Relaxed structures: bilayer Mg2Ga2Se5

The layers stand free in vacuum.

One layer alone (2 Ga, 2 Mg and 5 Se atoms), relaxed in r2SCAN+rVV10:
9
Lattice="3.879 0 0 -1.9395 3.3593 0 0 0 43.2" pbc="T T F"
Se 1.94 1.12 23.233
Ga 0 2.24 24.315
Se 0 2.24 26.621
Mg 1.94 1.12 28.011
Se 0 0 29.604
Mg 0 2.24 31.196
Se 1.94 1.12 32.586
Ga 1.94 1.12 34.892
Se 0 2.24 35.974
